Relaxed surfaces of SnV2O7 (Pa-3)

Miller indices refer to the conventional cell with roughly a = 8.8 Å. A slab's termination, or an adsorbate's site, needn't be the most stable one. Unless it was free, the lattice is the bulk crystal's, which may come from another functional.

A (410) slab (140 O, 20 Sn and 40 V atoms), relaxed in r2SCAN+rVV10 with the first 76 atoms held:
200
Lattice="8.7366 0 0 0 36.0219 0 0 0 24.9445" pbc="T T F"
O 0 14.833 10.671
Sn 4.368 14.833 10.671
Sn 0 32.843 10.671
O 4.368 32.843 10.671
V 5.387 9.359 10.989
O 6.99 9.861 11.013
V 7.718 27.37 10.989
O 6.115 27.872 11.013
O 4.906 5.085 11.308
O 8.199 23.096 11.308
O 4.906 0.635 11.518
O 8.199 18.646 11.518
V 1.019 7.098 11.554
O 0.874 8.77 11.633
O 3.494 13.269 11.616
O 6.115 14.523 11.649
V 3.349 25.109 11.554
O 3.494 26.781 11.633
O 0.874 31.28 11.616
O 6.99 32.534 11.649
Sn 0 10.595 11.731
O 4.368 10.595 11.731
O 0 28.606 11.731
Sn 4.368 28.606 11.731
O 2.622 6.666 11.812
O 5.242 7.921 11.845
O 7.863 12.419 11.828
O 1.746 24.677 11.812
O 7.863 25.932 11.845
O 5.242 30.43 11.828
O 0.537 2.543 11.943
V 7.718 14.091 11.907
O 3.831 20.554 11.943
V 5.387 32.102 11.907
O 3.831 16.104 12.153
O 0.537 34.115 12.153
O 1.746 11.328 12.448
O 2.622 29.339 12.448
V 3.349 11.83 12.472
V 1.019 29.841 12.472
O 0 6.357 12.79
Sn 4.368 6.357 12.79
Sn 0 24.368 12.79
O 4.368 24.368 12.79
V 5.387 0.883 13.108
O 6.99 1.386 13.132
V 7.718 18.894 13.108
O 6.115 19.397 13.132
O 8.199 14.621 13.427
O 4.906 32.632 13.427
O 8.199 10.17 13.637
O 4.906 28.181 13.637
O 3.494 4.793 13.735
V 3.349 16.633 13.673
O 0.874 22.804 13.735
V 1.019 34.644 13.673
O 0.874 0.294 13.752
Sn 0 2.119 13.85
O 4.368 2.119 13.85
O 6.115 6.047 13.768
O 3.494 18.305 13.752
O 0 20.13 13.85
Sn 4.368 20.13 13.85
O 6.99 24.058 13.768
O 7.863 3.944 13.947
O 1.746 16.201 13.931
O 5.242 21.954 13.947
O 2.622 34.212 13.931
V 7.718 5.615 14.026
O 7.863 17.456 13.964
V 5.387 23.626 14.026
O 5.242 35.467 13.964
O 3.831 12.078 14.062
O 0.537 30.089 14.062
O 3.831 7.628 14.272
O 0.537 25.639 14.272
O 6.009 13.798 6.86
O 7.096 31.809 6.86
O 8.16 5.508 6.954
O 4.945 23.519 6.954
O 3.786 8.119 7.148
O 0.582 26.13 7.148
O 4.954 11.319 7.3
O 8.151 29.33 7.3
V 3.666 6.453 7.406
O 4.911 17.637 7.351
V 0.703 24.464 7.406
O 8.194 35.648 7.351
O 1.868 10.566 7.519
O 2.5 28.577 7.519
O 3.634 1.463 7.796
O 2.173 6.044 7.786
O 0.734 19.474 7.796
O 2.196 24.055 7.786
Sn 3.671 10.049 7.896
Sn 0.698 28.06 7.896
O 7.687 11.988 8.05
V 5.986 12.688 7.968
O 0.543 14.943 7.964
O 5.418 29.999 8.05
V 7.119 30.699 7.968
O 3.825 32.954 7.964
O 8.212 9.362 8.306
V 0.201 10.77 8.346
O 4.893 27.373 8.306
V 4.167 28.781 8.346
O 4.741 5.745 8.491
O 8.364 23.756 8.491
Sn 0.084 5.208 8.68
Sn 4.285 23.219 8.68
O 6.142 0.442 8.916
V 5.345 17.855 8.863
O 6.963 18.453 8.916
V 7.759 35.866 8.863
O 1.157 3.758 9.434
O 4.612 9.23 9.449
O 5.27 13.344 9.385
V 1.072 15.472 9.371
O 3.211 21.769 9.434
O 8.493 27.24 9.449
O 7.835 31.355 9.385
V 3.297 33.483 9.371
O 0.97 17.191 9.467
O 3.398 35.202 9.467
Sn 4.327 0.96 9.579
O 0.12 1.122 9.597
O 5.042 3.007 9.587
O 2.692 14.923 9.609
Sn 0.041 18.971 9.579
O 4.248 19.133 9.597
O 8.063 21.018 9.587
O 1.676 32.934 9.609
O 7.118 4.758 9.729
O 5.987 22.769 9.729
V 5.455 4.578 9.817
O 5.2 16.399 9.75
V 7.65 22.589 9.817
O 7.905 34.41 9.75
O 0.724 11.057 9.946
O 3.645 29.068 9.946
O 0.523 6.633 9.997
O 3.845 24.643 9.997
V 1.102 2.285 10.372
V 3.266 20.295 10.372
O 2.666 1.737 10.515
O 1.702 19.748 10.515
V 3.283 3.343 14.635
V 1.086 21.354 14.635
O 1.596 2.771 14.78
O 2.773 20.782 14.78
O 4.311 15.743 14.894
Sn 8.666 15.891 14.869
O 0.058 33.754 14.894
Sn 4.439 33.902 14.869
V 7.676 10.471 15.201
O 6.227 11.342 15.194
V 5.429 28.482 15.201
O 6.878 29.353 15.194
O 1.465 8.794 15.361
O 2.903 26.805 15.361
O 8.313 6.225 15.477
O 6.871 14.805 15.467
O 4.792 24.236 15.477
O 6.234 32.816 15.467
V 3.109 8.36 15.65
V 1.259 26.371 15.65
Sn 4.385 11.658 15.896
O 1 14.303 15.914
Sn 8.72 29.668 15.896
O 3.368 32.314 15.914
O 7.074 0.579 15.963
O 6.031 18.59 15.963
O 3.829 3.573 16.098
O 7.515 9.117 16.096
O 8.716 11.715 16.142
V 5.368 14.997 16.097
O 0.54 21.583 16.098
O 5.59 27.127 16.096
O 4.389 29.726 16.142
V 7.737 33.008 16.097
O 3.995 9.816 16.302
O 0.373 27.827 16.302
O 8.371 16.829 16.575
O 4.734 34.84 16.575
V 1.033 12.876 16.716
O 4.848 13.419 16.683
V 3.336 30.887 16.716
O 8.256 31.43 16.683
O 2.894 7.268 16.842
Sn 0.427 7.617 16.796
O 2.525 12.207 16.796
O 1.474 25.279 16.842
Sn 3.942 25.628 16.796
O 1.843 30.218 16.796
V 6.792 17.611 17.053
V 6.313 35.622 17.053
O 5.615 16.122 17.332
O 7.489 34.133 17.332
O 6.14 0.383 18.433
O 6.965 18.394 18.433

A (201) slab (84 O, 12 Sn and 24 V atoms), relaxed in r2SCAN+rVV10 with the first 42 atoms held:
120
Lattice="8.7366 0 0 0 19.5356 0 0 0 26.0707" pbc="T T F"
O 6.115 6.402 10.976
O 1.746 9.227 11.187
O 0.874 14.367 11.427
V 7.718 6.316 11.472
V 1.019 1.367 11.603
O 8.199 16.8 11.668
O 3.494 5.56 11.907
O 2.622 1.022 11.969
O 0 0 12.059
Sn 4.368 0 12.059
O 8.199 7.815 12.059
Sn 0 9.768 12.059
O 4.368 9.768 12.059
O 0.537 11.721 12.058
O 6.115 18.514 12.148
O 5.242 13.975 12.21
O 0.537 2.736 12.449
V 7.718 18.169 12.514
V 1.019 13.219 12.645
O 7.863 5.169 12.69
O 6.99 10.309 12.93
O 2.622 13.134 13.141
V 5.387 10.223 13.426
O 3.494 18.274 13.38
O 4.906 1.171 13.621
V 3.349 5.274 13.556
O 1.746 4.929 13.922
O 0.874 9.467 13.861
Sn 0 3.907 14.012
O 4.368 3.907 14.012
O 4.906 11.722 14.013
O 0 13.675 14.012
Sn 4.368 13.675 14.012
O 3.831 15.628 14.012
O 6.99 2.885 14.102
O 7.863 17.882 14.163
O 3.831 6.643 14.403
V 5.387 2.54 14.468
O 5.242 9.076 14.644
V 3.349 17.126 14.599
O 6.115 14.216 14.884
O 1.746 17.041 15.094
O 0.468 0.757 6.987
O 2.921 12.653 7.735
O 6.304 19.28 7.748
O 6.099 10.945 7.841
O 0.465 4.056 7.867
O 1.393 6.652 7.902
O 8.036 8.982 7.9
O 0.219 11.587 8.044
V 1.195 12.954 7.971
Sn 0.075 2.172 8.142
O 4.463 2.34 8.178
O 5.257 5.721 8.34
Sn 4.39 11.562 8.459
O 4.263 17.607 8.515
V 7.659 10.346 8.565
O 0.504 14.344 8.616
V 1.137 5.389 8.817
O 7.062 2.32 9.047
V 5.831 18.508 9.023
O 3.476 10.108 9.288
V 5.39 2.236 9.45
O 1.552 16.679 9.423
O 7.023 17.365 9.388
O 2.6 4.879 9.533
V 3.238 16.926 9.714
O 4.922 12.775 9.88
O 0.917 1.657 9.962
Sn 4.46 5.472 10.08
O 6.875 14.713 10.097
Sn 8.632 15.717 10.081
O 5.184 0.438 10.185
O 8.721 5.857 10.151
O 7.797 10.217 10.249
O 4.056 15.409 10.17
O 3.75 7.607 10.314
O 5.017 3.518 10.534
V 5.318 14.271 10.589
V 3.356 9.121 10.733
O 3.418 17.987 10.937
O 7.786 5.456 15.134
V 7.724 14.322 15.338
O 0.649 0.389 15.537
V 0.95 9.172 15.482
O 3.428 13.226 15.822
O 8.118 15.836 15.757
O 0.816 3.47 15.885
O 8.424 8.034 15.901
O 4.352 17.586 15.92
Sn 4.264 7.726 15.989
O 2.506 8.729 15.974
Sn 0.092 17.971 15.991
O 5.285 2.25 16.109
O 0.554 10.668 16.191
V 7.606 6.516 16.356
O 6.968 18.564 16.538
V 1.022 1.671 16.621
O 5.92 6.764 16.647
O 2.654 6.078 16.683
O 7.844 13.335 16.783
O 2.694 1.587 17.024
V 1.463 4.934 17.047
V 5.505 18.054 17.254
O 4.872 9.098 17.455
V 3.291 13.097 17.506
O 8.631 5.836 17.555
Sn 0.022 11.881 17.612
O 0.889 17.721 17.731
O 0.095 1.567 17.892
Sn 4.443 1.735 17.928
O 4.588 11.856 18.026
V 5.563 10.489 18.1
O 1.731 12.497 18.229
O 3.668 14.461 18.17
O 5.762 16.791 18.169
O 4.833 19.387 18.203
O 1.936 4.163 18.323
O 7.289 10.79 18.336
O 4.837 3.15 19.083

A (201) slab (140 O, 20 Sn and 40 V atoms), relaxed in r2SCAN+rVV10 with the first 80 atoms held:
200
Lattice="8.7366 0 0 0 19.5356 0 0 0 33.8849" pbc="T T F"
O 2.622 13.134 13.141
V 5.387 10.223 13.426
O 3.494 18.274 13.38
O 4.906 1.171 13.621
V 3.349 5.274 13.556
O 1.746 4.929 13.922
O 0.874 9.467 13.861
Sn 0 3.907 14.012
O 4.368 3.907 14.012
O 4.906 11.722 14.013
O 0 13.675 14.012
Sn 4.368 13.675 14.012
O 3.831 15.628 14.012
O 6.99 2.885 14.102
O 7.863 17.882 14.163
O 3.831 6.643 14.403
V 5.387 2.54 14.468
O 5.242 9.076 14.644
V 3.349 17.126 14.599
O 6.115 14.216 14.884
O 1.746 17.041 15.094
O 0.874 2.645 15.334
V 7.718 14.131 15.379
V 1.019 9.181 15.51
O 8.199 5.078 15.575
O 3.494 13.375 15.814
O 2.622 8.836 15.876
O 0.537 -0.001 15.965
O 0 7.814 15.966
Sn 4.368 7.814 15.966
O 8.199 15.629 15.966
Sn 0 17.582 15.966
O 4.368 17.582 15.966
O 5.242 2.254 16.117
O 6.115 6.792 16.056
V 7.718 6.447 16.421
O 0.537 10.55 16.357
V 1.019 1.498 16.552
O 7.863 12.983 16.598
O 6.99 18.123 16.837
O 2.622 1.412 17.048
O 3.494 6.553 17.287
V 5.387 18.038 17.333
O 4.906 8.985 17.528
V 3.349 13.088 17.464
O 1.746 12.743 17.829
O 0.874 17.282 17.768
O 4.906 0.001 17.92
O 0 1.954 17.919
Sn 4.368 1.954 17.919
O 3.831 3.906 17.919
Sn 0 11.721 17.919
O 4.368 11.721 17.919
O 6.99 10.699 18.009
O 7.863 6.161 18.07
O 3.831 14.457 18.31
V 5.387 10.354 18.375
V 3.349 5.405 18.506
O 5.242 16.89 18.551
O 6.115 2.495 18.791
O 1.746 5.319 19.001
O 0.874 10.46 19.241
V 7.718 2.409 19.286
V 1.019 16.996 19.417
O 8.199 12.893 19.482
O 3.494 1.653 19.722
O 2.622 16.65 19.783
O 8.199 3.908 19.873
Sn 0 5.861 19.873
O 4.368 5.861 19.873
O 0.537 7.814 19.872
O 0 15.628 19.873
Sn 4.368 15.628 19.873
O 5.242 10.068 20.024
O 6.115 14.607 19.963
V 7.718 14.261 20.328
O 0.537 18.364 20.264
O 7.863 1.262 20.505
V 1.019 9.312 20.459
O 6.99 6.402 20.744
O 0.512 0.744 7.024
O 0.377 4.098 7.828
O 6.395 19.137 7.755
O 1.438 6.641 7.922
O 8.025 9.1 7.854
O 6.072 11.047 7.932
O 2.974 12.749 8.015
V 1.235 13.047 8.05
Sn 0.036 2.202 8.086
O 0.233 11.696 8.064
O 4.288 2.103 8.178
O 5.119 5.604 8.307
V 7.667 10.448 8.564
O 0.501 14.465 8.558
O 4.424 17.486 8.564
Sn 4.391 11.563 8.709
O 6.942 2.304 8.819
V 1.076 5.39 8.814
V 5.956 18.403 9.058
O 3.408 10.055 9.338
V 5.324 2.113 9.37
O 1.663 16.678 9.479
O 7.225 17.297 9.462
O 2.471 4.789 9.59
V 3.351 16.802 9.747
O 0.791 1.776 9.975
Sn 4.361 5.348 10.06
O 8.648 5.924 10.12
O 6.894 14.686 10.072
O 4.061 15.224 10.146
Sn 8.634 15.791 10.071
O 5.321 0.315 10.167
O 7.816 10.273 10.238
O 5.01 12.602 10.245
O 3.732 7.535 10.332
O 4.934 3.38 10.456
V 5.4 14.213 10.686
V 3.311 9.035 10.78
O 6.043 6.134 10.998
O 3.622 17.809 10.999
O 1.693 9.092 11.242
O 0.795 14.358 11.339
V 1.133 1.368 11.55
V 7.639 6.282 11.454
O 2.796 0.961 11.663
O 8.461 16.763 11.811
O 3.538 5.465 11.93
O 7.929 7.884 12.017
O 4.386 9.708 12.036
Sn 8.683 9.724 12.048
O 0.089 19.523 12.039
O 0.565 11.714 12.07
O 6.191 18.398 12.141
Sn 4.453 19.455 12.062
O 5.437 14.202 12.335
V 7.829 18.165 12.524
O 0.719 2.632 12.554
V 1.005 13.239 12.613
O 7.924 5.158 12.702
O 6.985 10.391 12.943
O 2.617 9.144 20.942
O 3.556 14.377 21.182
V 5.373 6.297 21.272
O 5.087 16.903 21.331
V 3.46 1.371 21.361
O 1.069 5.334 21.55
O 1.822 1.138 21.744
O 4.457 0.013 21.846
Sn 0.084 0.081 21.823
O 4.933 7.822 21.815
O 0.018 9.827 21.849
Sn 4.314 9.811 21.837
O 3.561 11.652 21.868
O 7.906 14.07 21.955
O 4.092 2.773 22.074
O 7.165 18.575 22.221
V 5.502 18.167 22.335
V 3.271 13.253 22.431
O 5.163 5.178 22.546
O 6.061 10.444 22.643
O 7.99 1.727 22.886
O 1.674 13.401 22.887
V 7.68 10.5 23.105
V 1.032 5.323 23.199
O 0.566 16.156 23.429
O 0.642 6.934 23.64
O 3.448 9.262 23.647
O 8.101 12.001 23.553
O 8.43 4.311 23.739
O 0.953 19.22 23.718
Sn 4.266 3.744 23.814
O 2.526 4.849 23.813
O 4.28 13.611 23.765
Sn 8.729 14.187 23.825
O 5.16 17.76 23.91
V 7.719 2.734 24.138
O 6.84 14.746 24.295
O 2.857 2.239 24.423
O 6.031 2.857 24.406
O 7.776 9.481 24.547
V 0.956 17.423 24.515
V 1.587 1.132 24.827
V 5.444 14.146 25.071
O 2.574 17.232 25.066
Sn 0.023 7.973 25.176
O 0.056 2.05 25.321
O 4.869 5.071 25.327
V 3.299 9.087 25.321
O 0.751 13.931 25.578
O 8.657 17.433 25.707
V 5.603 6.489 25.835
O 4.602 7.839 25.821
Sn 4.405 17.334 25.799
O 7.342 6.786 25.87
O 1.704 8.489 25.952
O 3.656 10.435 26.031
O 5.807 12.894 25.963
O 2.027 0.398 26.129
O 4.745 15.437 26.057
O 4.881 18.791 26.861
